Relaxed structures: I4/mcm Ta2Si(211) on Cmcm TiSi2(001)

3 cells of Ta2Si(211) on 5 of TiSi2(001), with [11-3] along [310]; the film is strained by +2.2% and −1.8% in the plane and −0.1% along its normal. The learned potential PET-MAD placed the film on the substrate, for up to three pairs of terminations. DFT then relaxed up to 6 Å on each side of the interface, with the rest of the substrate held and the rest of the film rigid, and the same atoms of each slab alone.

The interface (100 Si, 60 Ta and 35 Ti atoms), relaxed in r2SCAN+rVV10:
195
Lattice="5.2836 6.7505 0 -12.3284 6.7505 0 0 0 38.4" pbc="T T F"
Si -10.567 7.344 7.497
Si -7.045 7.344 7.497
Si -3.522 7.344 7.497
Si 0 7.344 7.497
Si 3.523 7.344 7.497
Si -3.523 3.375 7.648
Si -0.001 3.375 7.648
Si -8.807 10.126 7.648
Si -5.284 10.126 7.648
Si -1.762 10.126 7.648
Ti -8.804 5.375 7.698
Ti -5.282 5.375 7.698
Ti -1.759 5.375 7.698
Ti 1.763 5.375 7.698
Ti -7.043 12.126 7.698
Ti 0.001 1.374 9.381
Si -5.28 3.388 9.355
Si -1.758 3.388 9.355
Si 1.765 3.388 9.355
Si -10.566 5.963 9.414
Si -7.044 5.963 9.414
Si -3.522 5.963 9.414
Si 0.001 5.963 9.414
Si 3.523 5.963 9.414
Ti -8.805 8.125 9.381
Ti -5.283 8.125 9.381
Ti -1.76 8.125 9.381
Ti 1.762 8.125 9.381
Si -7.041 10.138 9.355
Si -3.519 10.138 9.355
Si -3.523 3.367 11.171
Si 0 3.367 11.171
Ti -8.806 5.349 11.197
Ti -5.283 5.349 11.197
Ti -1.761 5.349 11.197
Ti 1.762 5.349 11.197
Si -10.568 7.563 11.168
Si -7.045 7.563 11.168
Si -3.523 7.563 11.168
Si -0.001 7.563 11.168
Si 3.522 7.563 11.168
Si -8.806 10.118 11.171
Si -5.284 10.118 11.171
Si -1.762 10.118 11.171
Ti -7.044 12.1 11.197
Ti 0 1.392 12.929
Si -5.284 3.379 12.929
Si -1.761 3.379 12.929
Si 1.761 3.379 12.929
Si -10.567 5.962 12.929
Si -7.045 5.962 12.929
Si -3.522 5.962 12.929
Si 0 5.962 12.929
Si 3.522 5.962 12.929
Ti -8.806 8.143 12.929
Ti -5.284 8.143 12.929
Ti -1.761 8.143 12.929
Ti 1.761 8.143 12.929
Si -7.045 10.13 12.929
Si -3.522 10.13 12.929
Si -3.519 3.402 14.748
Ti -8.79 5.372 14.714
Ti -5.277 5.402 14.738
Ti -1.757 5.373 14.71
Ti 1.768 5.35 14.692
Si -10.628 7.515 14.704
Si -7.037 7.534 14.693
Si 3.523 7.53 14.717
Si -3.471 7.552 14.715
Si -0.002 7.57 14.7
Si -8.844 10.105 14.695
Si -5.267 10.14 14.692
Si -1.7 10.143 14.739
Ti -7.075 12.107 14.7
Si -0.022 3.351 14.755
Si 0.047 5.96 16.409
Ti -8.877 8.069 16.367
Ti -5.231 8.149 16.395
Ti 1.756 8.165 16.436
Si -7.117 10.116 16.447
Si 1.737 3.309 16.534
Si -10.648 5.939 16.513
Si 3.511 5.999 16.525
Si -3.451 6.071 16.55
Si -3.409 10.147 16.489
Ti -0.045 1.323 16.567
Si -5.227 3.446 16.604
Si -1.782 3.375 16.597
Si -7.067 6.192 16.598
Ti -1.712 8.162 16.558
Si -5.266 10.263 17.92
Ti 1.716 5.306 18.15
Ti -8.812 5.324 18.196
Ti -1.572 5.423 18.188
Si -8.714 9.747 18.213
Si -0.006 3.242 18.328
Ti -5.27 5.59 18.258
Si 0.097 7.373 18.291
Si -10.482 7.406 18.364
Si 3.274 7.518 18.444
Si -1.654 10.236 18.36
Ti -7.186 12.032 18.407
Si -3.539 3.629 18.636
Si -3.496 7.469 18.593
Si -6.009 8.192 18.816
Si -7.155 6.367 19.96
Ta -0.085 1.201 20.122
Si 3.006 4.199 20.079
Si 0.666 8.639 20.089
Ta -5.103 10.19 20.419
Ta -2.876 5.575 20.467
Ta -1.998 8.661 20.453
Ta -5.538 4.233 20.669
Ta 0.388 4.19 20.674
Ta -9.725 6.492 20.653
Ta 2.28 6.558 20.714
Ta -7.751 8.873 20.66
Ta -2.445 2.807 21.005
Ta -4.906 7.322 21.032
Si -0.459 6.601 21.113
Si -2.84 11.138 21.127
Si -10.329 8.955 21.22
Ta -7.189 11.908 21.197
Si -3.794 9.235 22.432
Si -1.477 4.753 22.469
Si -11.445 7.092 22.502
Ta -7.091 6.312 22.636
Ta 2.915 4.118 22.707
Ta 0.517 8.55 22.671
Ta -4.067 4.874 23.049
Ta -2.232 7.2 23.047
Ta 3.593 7.167 23.033
Ta 0.085 2.745 23.098
Ta -6.404 9.409 23.07
Ta -4.59 11.698 23.08
Ta 0.708 5.795 23.431
Ta -1.623 10.286 23.429
Ta -9.223 8.042 23.459
Si -2.511 2.831 23.643
Si -4.851 7.331 23.653
Si -7.183 11.866 23.723
Si -5.911 5.465 24.886
Si 1.731 7.708 24.884
Si -8.25 9.969 24.905
Ta -1.489 4.784 25.071
Ta -11.454 7.053 25.115
Ta -3.835 9.289 25.058
Ta -4.347 3.389 25.5
Ta 1.478 3.377 25.455
Ta -8.502 5.627 25.455
Ta 3.285 5.639 25.5
Ta -6.696 7.889 25.5
Ta -0.87 7.877 25.455
Ta -1.32 1.942 25.86
Ta -3.668 6.442 25.86
Ta -6.016 10.942 25.86
Si 0.696 5.816 26.081
Si -9.284 8.066 26.081
Si -1.652 10.316 26.081
Si -0.356 3.929 27.277
Si -10.336 6.179 27.277
Si -2.704 8.43 27.277
Ta -5.936 5.497 27.56
Ta 1.696 7.747 27.56
Ta -8.284 9.997 27.56
Ta 1.205 1.88 27.933
Ta -2.985 4.061 27.856
Ta 4.647 6.312 27.856
Ta -1.143 6.38 27.933
Ta -5.333 8.562 27.856
Ta -3.492 10.88 27.933
Ta 1.892 4.959 28.286
Ta -8.088 7.209 28.286
Ta -0.456 9.459 28.286
Si -1.371 2.003 28.447
Si -3.719 6.503 28.447
Si -6.067 11.004 28.447
Ta -0.329 3.951 29.874
Si -4.774 4.63 29.901
Ta -10.309 6.202 29.874
Si 2.858 6.88 29.901
Ta -2.677 8.452 29.874
Si -7.122 9.13 29.901
Ta -3.143 2.624 30.219
Ta -7.395 4.79 30.191
Ta 0.237 7.04 30.191
Ta -5.491 7.124 30.219
Ta -9.743 9.29 30.191
Ta -7.84 11.625 30.219
Ta -0.091 1.16 30.489
Ta -2.439 5.66 30.489
Ta -4.787 10.161 30.489
Si 1.851 4.938 31.005
Si -8.129 7.188 31.005
Si -0.497 9.438 31.005

The strained slab of I4/mcm Ta2Si(211) alone (30 Si and 60 Ta atoms), relaxed in r2SCAN+rVV10:
90
Lattice="5.2836 6.7505 0 -12.3284 6.7505 0 0 0 25.6" pbc="T T F"
Si 3.014 4.175 7.272
Si -6.966 6.425 7.273
Si 0.666 8.675 7.272
Ta -0.361 1.176 7.814
Ta -2.71 5.677 7.814
Ta -5.058 10.177 7.814
Ta -5.387 4.301 8.091
Ta 0.411 4.256 8.068
Ta -9.569 6.506 8.068
Ta 2.244 6.551 8.092
Ta -7.736 8.802 8.092
Ta -1.937 8.756 8.068
Si -8.018 4.46 8.283
Si -0.387 6.711 8.283
Si -10.367 8.961 8.283
Ta -2.504 2.899 8.399
Ta -4.852 7.399 8.399
Ta -7.201 11.899 8.399
Si -1.408 4.795 9.809
Si -11.388 7.045 9.809
Si -3.756 9.295 9.809
Ta 2.925 4.085 9.972
Ta -7.055 6.335 9.972
Ta 0.577 8.585 9.972
Ta 0.187 2.722 10.374
Ta -4.008 4.92 10.374
Ta -2.161 7.223 10.374
Ta 3.624 7.17 10.374
Ta -6.356 9.421 10.374
Ta -4.509 11.723 10.374
Ta 0.768 5.831 10.721
Ta -9.212 8.081 10.721
Ta -1.58 10.331 10.721
Si -2.454 2.874 10.999
Si -4.802 7.374 10.999
Si -7.15 11.874 10.999
Si -5.88 5.498 12.211
Si 1.752 7.748 12.211
Si -8.228 9.998 12.211
Ta -1.455 4.839 12.408
Ta -11.435 7.089 12.408
Ta -3.803 9.339 12.408
Ta -4.322 3.428 12.819
Ta 1.503 3.416 12.774
Ta -8.477 5.666 12.774
Ta 3.31 5.678 12.819
Ta -6.67 7.928 12.819
Ta -0.845 7.916 12.774
Ta -1.294 1.981 13.178
Ta -3.643 6.481 13.178
Ta -5.991 10.981 13.178
Si 0.721 5.855 13.399
Si -9.259 8.105 13.399
Si -1.627 10.355 13.399
Si -0.33 3.968 14.596
Si -10.31 6.218 14.596
Si -2.679 8.469 14.596
Ta -5.91 5.536 14.878
Ta 1.722 7.786 14.878
Ta -8.259 10.036 14.878
Ta -2.959 4.1 15.174
Ta 4.672 6.351 15.174
Ta -5.308 8.601 15.174
Ta 1.23 1.919 15.252
Ta -1.118 6.419 15.252
Ta -3.466 10.919 15.252
Ta 1.918 4.998 15.604
Ta -8.062 7.248 15.604
Ta -0.431 9.498 15.604
Si -1.345 2.042 15.766
Si -3.693 6.542 15.766
Si -6.042 11.043 15.766
Ta -0.303 3.99 17.192
Si -4.748 4.669 17.22
Ta -10.283 6.24 17.192
Si 2.883 6.919 17.22
Ta -2.651 8.491 17.192
Si -7.097 9.169 17.22
Ta -3.118 2.663 17.537
Ta -7.37 4.829 17.51
Ta 0.262 7.079 17.51
Ta -5.466 7.163 17.537
Ta -9.718 9.329 17.51
Ta -7.814 11.664 17.537
Ta -0.065 1.199 17.808
Ta -2.413 5.699 17.808
Ta -4.762 10.2 17.808
Si 1.877 4.977 18.324
Si -8.103 7.227 18.324
Si -0.472 9.477 18.324
